Relaxed point defects in Zr6CoAl2 (P-62m)

Each is one defect in a periodic cell, named by the atoms that it adds and removes. Nearby atoms may have rearranged, and its site needn't be the most stable one. Unless it was free, the lattice is the bulk crystal's, which may come from another functional.

One interstitial O atom (Al12Co6OZr36, net moment 3.8 μB), relaxed in r2SCAN with the lattice free:
55
Lattice="3.9627 -6.8874 -6.7051 -7.9266 -0.0073 -6.6982 3.9677 6.8812 -6.6957" pbc="T T T"
Zr 3.198 -0.043 -16.801
Zr -1.543 2.791 -16.768
Zr -1.632 -2.733 -16.706
Co -0.019 0.004 -16.731
Zr 0.984 -1.712 -15.072
Zr -1.965 0.003 -15.071
Zr 0.999 1.687 -15.089
Zr -1.554 -2.783 -13.441
Co 0.012 0.005 -13.41
Zr 3.2 0.01 -13.364
Zr -1.608 2.701 -13.406
O -3.393 3.818 -13.378
Al -3.951 -2.313 -11.822
Al 3.978 -2.336 -11.808
Al 0.001 4.561 -11.789
Zr -2.984 -5.2 -11.724
Al 0.007 -4.577 -11.677
Zr 0.98 -1.71 -11.748
Zr -1.97 0.002 -11.729
Zr 5.962 0.003 -11.731
Zr 1.002 1.675 -11.716
Al 3.966 2.289 -11.696
Zr -2.985 5.176 -11.731
Al -3.977 2.24 -11.449
Zr 3.173 -0.098 -10.164
Zr -4.761 -0.116 -10.062
Co -0.002 -0.02 -10.062
Zr 2.405 -4.103 -10.034
Zr -1.634 -2.761 -10.019
Zr -1.535 2.779 -9.995
Zr 2.345 4.157 -10.049
Al 3.941 2.217 -8.646
Al 0.002 -4.609 -8.441
Zr 0.977 -1.712 -8.383
Zr -1.953 -0.011 -8.375
Zr 0.995 1.703 -8.374
Al -3.971 2.257 -8.422
Zr 4.929 5.158 -8.366
Al -3.975 -2.318 -8.29
Al 3.953 -2.278 -8.304
Al 0.011 4.602 -8.321
Co 3.954 -6.794 -6.712
Zr 2.338 -4.136 -6.736
Zr -1.559 -2.788 -6.744
Zr -4.73 0.037 -6.652
Co 0.009 0.012 -6.71
Zr -1.61 2.746 -6.744
Zr 2.413 4.068 -6.724
Zr 3.201 0.067 -6.647
Zr 0.984 -1.694 -5.059
Zr -1.968 0.004 -5.043
Zr 1.003 1.703 -5.033
Co -0.021 -0.01 -3.385
Zr -1.941 0.008 -1.689
Zr 0.984 1.703 -1.691
